Relaxed point defects in BaCu2Se2 (Pnma)

Each is one defect in a periodic cell, named by the atoms that it adds and removes. Nearby atoms may have rearranged, and its site needn't be the most stable one. Unless it was free, the lattice is the bulk crystal's, which may come from another functional.

One Cu vacancy (Ba12Cu23Se24, charge -1), relaxed in r2SCAN:
59
Lattice="-9.579 0 0 0 0 -10.7858 0 -12.5878 0" pbc="T T T"
Se -1.534 -7.322 -10.387
Se -1.54 -3.156 -10.387
Cu -4.052 -11.524 -10.3
Se -1.514 -11.533 -10.326
Cu -4.057 -7.37 -10.322
Cu -4.061 -3.145 -10.322
Cu -0.514 -9.401 -9.58
Cu -0.515 -5.232 -9.578
Cu -0.527 -1.076 -9.567
Se -4.58 -9.449 -8.963
Se -4.584 -5.255 -8.966
Se -4.585 -1.051 -8.973
Ba -7.273 -7.365 -8.881
Ba -7.277 -3.139 -8.884
Ba -7.365 -11.546 -8.761
Ba -2.468 -7.355 -7.318
Ba -2.476 -3.141 -7.32
Ba -2.398 -11.538 -7.238
Se -9.394 -9.391 -7.22
Se -9.373 -5.254 -7.215
Se -9.397 -1.118 -7.218
Cu -5.297 -9.438 -6.6
Cu -5.308 -5.236 -6.599
Cu -5.297 -1.067 -6.606
Cu -8.849 -7.367 -5.869
Cu -8.855 -3.148 -5.872
Se -6.177 -11.545 -5.809
Se -6.303 -7.34 -5.824
Se -6.313 -3.151 -5.823
Se -3.265 -5.251 -4.97
Se -3.228 -9.421 -4.947
Cu -0.726 -9.43 -4.907
Cu -0.736 -5.221 -4.921
Se -3.236 -1.081 -4.943
Cu -0.735 -1.076 -4.911
Cu -4.275 -11.539 -4.196
Cu -4.277 -7.357 -4.187
Cu -4.279 -3.154 -4.19
Se -0.192 -11.536 -3.613
Se -0.196 -7.321 -3.564
Se -0.193 -3.155 -3.556
Ba -7.134 -9.48 -3.534
Ba -7.103 -5.25 -3.48
Ba -7.14 -1.015 -3.532
Ba -2.296 -9.457 -1.903
Ba -2.326 -5.24 -1.909
Ba -2.296 -1.016 -1.896
Se -4.995 -11.537 -1.82
Se -5.013 -7.336 -1.827
Se -5.016 -3.138 -1.833
Cu -9.084 -11.521 -1.268
Cu -9.056 -7.364 -1.206
Cu -9.051 -3.143 -1.2
Cu -5.538 -9.442 -0.478
Cu -5.532 -5.22 -0.468
Cu -5.559 -1.055 -0.482
Se -8.051 -9.458 -0.423
Se -8.06 -5.251 -0.416
Se -8.072 -1.029 -0.422
